Relaxed structures from a DFT study of Mg on Ru's site in Ru (P63/mmc)

They can include metastable forms and reference structures, such as a clean host or a free molecule. Learned potentials proposed many of the starting structures, and made any amorphous part.

A periodic cell (MgRu215), relaxed in r2SCAN:
216
Lattice="12.1703 -7.0265 0 0 -14.0531 0 0 0 -17.0541" pbc="T T T"
Ru 8.115 -17.177 -15.988
Ru 10.797 -17.148 -15.988
Ru 4.055 -14.833 -15.988
Ru 6.762 -14.834 -15.988
Ru 9.473 -14.841 -15.988
Mg 0 -12.492 -15.988
Ru 2.74 -12.487 -15.988
Ru 5.4 -12.494 -15.988
Ru 8.114 -12.492 -15.988
Ru 10.818 -12.491 -15.988
Ru 4.056 -10.15 -15.988
Ru 6.761 -10.15 -15.988
Ru 1.373 -10.121 -15.988
Ru 9.468 -10.14 -15.988
Ru 0 -7.81 -15.988
Ru 2.698 -7.814 -15.988
Ru 5.408 -7.807 -15.988
Ru 8.116 -7.806 -15.988
Ru 10.804 -7.84 -15.988
Ru 1.353 -5.465 -15.988
Ru 4.057 -5.465 -15.988
Ru 6.771 -5.468 -15.988
Ru 9.431 -5.461 -15.988
Ru 0 -3.122 -15.988
Ru 2.702 -3.113 -15.988
Ru 5.409 -3.123 -15.988
Ru 1.366 -0.813 -15.988
Ru 9.474 -17.961 -13.86
Ru 5.409 -15.615 -13.857
Ru 8.114 -15.615 -13.854
Ru 10.817 -15.612 -13.851
Ru 4.06 -13.273 -13.851
Ru 6.764 -13.272 -13.857
Ru 9.464 -13.27 -13.857
Ru 2.697 -10.935 -13.86
Ru 5.408 -10.93 -13.854
Ru 8.112 -10.933 -13.857
Ru 10.819 -10.93 -13.854
Ru 1.354 -8.585 -13.851
Ru 4.057 -8.589 -13.854
Ru 6.761 -8.588 -13.857
Ru 9.464 -8.591 -13.851
Ru 0 -6.245 -13.857
Ru 2.706 -6.243 -13.857
Ru 5.406 -6.246 -13.857
Ru 8.11 -6.246 -13.851
Ru 1.352 -3.903 -13.854
Ru 4.058 -3.906 -13.857
Ru 6.762 -3.903 -13.854
Ru 0 -1.552 -13.86
Ru 2.706 -1.564 -13.851
Ru 1.364 -13.279 -13.806
Ru 0 -10.916 -13.806
Ru 10.806 -6.253 -13.806
Ru 8.115 -17.177 -11.727
Ru 10.812 -17.17 -11.713
Ru 4.058 -14.834 -11.724
Ru 6.761 -14.834 -11.724
Ru 9.465 -14.831 -11.723
Ru 0 -12.492 -11.732
Ru 2.713 -12.489 -11.713
Ru 5.412 -12.492 -11.723
Ru 8.114 -12.492 -11.725
Ru 10.819 -12.492 -11.724
Ru 4.055 -10.15 -11.727
Ru 9.464 -10.152 -11.723
Ru 1.359 -10.144 -11.713
Ru 6.761 -10.149 -11.724
Ru 0 -7.806 -11.724
Ru 2.706 -7.805 -11.723
Ru 5.41 -7.808 -11.724
Ru 8.113 -7.808 -11.724
Ru 10.816 -7.816 -11.713
Ru 1.352 -5.465 -11.724
Ru 4.057 -5.465 -11.725
Ru 6.759 -5.465 -11.723
Ru 9.458 -5.462 -11.713
Ru 0 -3.121 -11.727
Ru 2.706 -3.125 -11.723
Ru 5.409 -3.122 -11.724
Ru 1.354 -0.789 -11.713
Ru 9.466 -17.957 -9.597
Ru 5.41 -15.615 -9.592
Ru 8.114 -15.615 -9.593
Ru 10.816 -15.612 -9.589
Ru 1.353 -13.273 -9.593
Ru 4.06 -13.272 -9.589
Ru 6.762 -13.274 -9.592
Ru 9.467 -13.271 -9.592
Ru 0 -10.929 -9.593
Ru 2.704 -10.93 -9.597
Ru 5.409 -10.93 -9.593
Ru 8.112 -10.93 -9.592
Ru 10.818 -10.93 -9.593
Ru 1.354 -8.585 -9.589
Ru 4.056 -8.588 -9.593
Ru 6.761 -8.588 -9.592
Ru 9.464 -8.591 -9.589
Ru 0 -6.245 -9.592
Ru 2.704 -6.244 -9.592
Ru 5.408 -6.247 -9.592
Ru 8.11 -6.246 -9.589
Ru 10.817 -6.246 -9.593
Ru 1.352 -3.903 -9.593
Ru 4.058 -3.904 -9.592
Ru 6.762 -3.904 -9.593
Ru 0 -1.561 -9.597
Ru 2.706 -1.564 -9.589
Ru 8.115 -17.177 -7.461
Ru 10.818 -17.176 -7.461
Ru 4.058 -14.835 -7.461
Ru 6.762 -14.835 -7.461
Ru 9.465 -14.833 -7.461
Ru 0 -12.492 -7.461
Ru 2.704 -12.491 -7.461
Ru 5.41 -12.491 -7.461
Ru 8.114 -12.492 -7.461
Ru 10.819 -12.491 -7.461
Ru 4.055 -10.15 -7.461
Ru 1.353 -10.15 -7.461
Ru 6.76 -10.149 -7.461
Ru 9.466 -10.15 -7.461
Ru 0 -7.806 -7.461
Ru 2.705 -7.807 -7.461
Ru 5.409 -7.808 -7.461
Ru 8.112 -7.808 -7.461
Ru 10.818 -7.807 -7.461
Ru 1.352 -5.464 -7.461
Ru 4.057 -5.465 -7.461
Ru 6.761 -5.465 -7.461
Ru 9.466 -5.465 -7.461
Ru 0 -3.121 -7.461
Ru 2.705 -3.123 -7.461
Ru 5.41 -3.123 -7.461
Ru 1.352 -0.781 -7.461
Ru 9.466 -17.957 -5.325
Ru 5.41 -15.615 -5.331
Ru 8.114 -15.615 -5.329
Ru 10.816 -15.612 -5.333
Ru 1.353 -13.273 -5.329
Ru 4.06 -13.272 -5.333
Ru 6.762 -13.274 -5.33
Ru 9.467 -13.271 -5.33
Ru 0 -10.929 -5.329
Ru 2.704 -10.93 -5.325
Ru 5.409 -10.93 -5.329
Ru 8.112 -10.93 -5.33
Ru 10.818 -10.93 -5.329
Ru 1.354 -8.585 -5.333
Ru 4.056 -8.588 -5.329
Ru 6.761 -8.588 -5.331
Ru 9.464 -8.591 -5.333
Ru 0 -6.245 -5.331
Ru 2.704 -6.244 -5.33
Ru 5.408 -6.247 -5.33
Ru 8.11 -6.246 -5.333
Ru 10.817 -6.246 -5.329
Ru 1.352 -3.903 -5.329
Ru 4.058 -3.904 -5.33
Ru 6.762 -3.904 -5.329
Ru 0 -1.561 -5.325
Ru 2.706 -1.564 -5.333
Ru 8.115 -17.177 -3.195
Ru 10.812 -17.17 -3.209
Ru 4.058 -14.834 -3.199
Ru 6.761 -14.834 -3.198
Ru 9.465 -14.831 -3.199
Ru 0 -12.492 -3.19
Ru 2.713 -12.489 -3.209
Ru 5.412 -12.492 -3.199
Ru 8.114 -12.492 -3.198
Ru 10.819 -12.492 -3.198
Ru 4.055 -10.15 -3.195
Ru 9.464 -10.152 -3.199
Ru 1.359 -10.144 -3.209
Ru 6.761 -10.149 -3.198
Ru 0 -7.806 -3.199
Ru 2.706 -7.805 -3.199
Ru 5.41 -7.808 -3.198
Ru 8.113 -7.808 -3.199
Ru 10.816 -7.816 -3.209
Ru 1.352 -5.465 -3.198
Ru 4.057 -5.465 -3.198
Ru 6.759 -5.465 -3.199
Ru 9.458 -5.462 -3.209
Ru 0 -3.121 -3.195
Ru 2.706 -3.125 -3.199
Ru 5.409 -3.122 -3.198
Ru 1.354 -0.789 -3.209
Ru 9.474 -17.961 -1.062
Ru 5.409 -15.615 -1.066
Ru 8.114 -15.615 -1.068
Ru 10.817 -15.612 -1.071
Ru 1.364 -13.279 -1.117
Ru 4.06 -13.273 -1.071
Ru 6.764 -13.272 -1.065
Ru 9.464 -13.27 -1.065
Ru 0 -10.916 -1.117
Ru 2.697 -10.935 -1.062
Ru 5.408 -10.93 -1.068
Ru 8.112 -10.933 -1.065
Ru 10.819 -10.93 -1.068
Ru 1.354 -8.585 -1.071
Ru 4.057 -8.589 -1.068
Ru 6.761 -8.588 -1.066
Ru 9.464 -8.591 -1.071
Ru 10.806 -6.253 -1.117
Ru 0 -6.245 -1.066
Ru 2.706 -6.243 -1.065
Ru 5.406 -6.246 -1.065
Ru 8.11 -6.246 -1.071
Ru 1.352 -3.903 -1.068
Ru 4.058 -3.906 -1.065
Ru 6.762 -3.903 -1.068
Ru 0 -1.552 -1.062
Ru 2.706 -1.564 -1.071
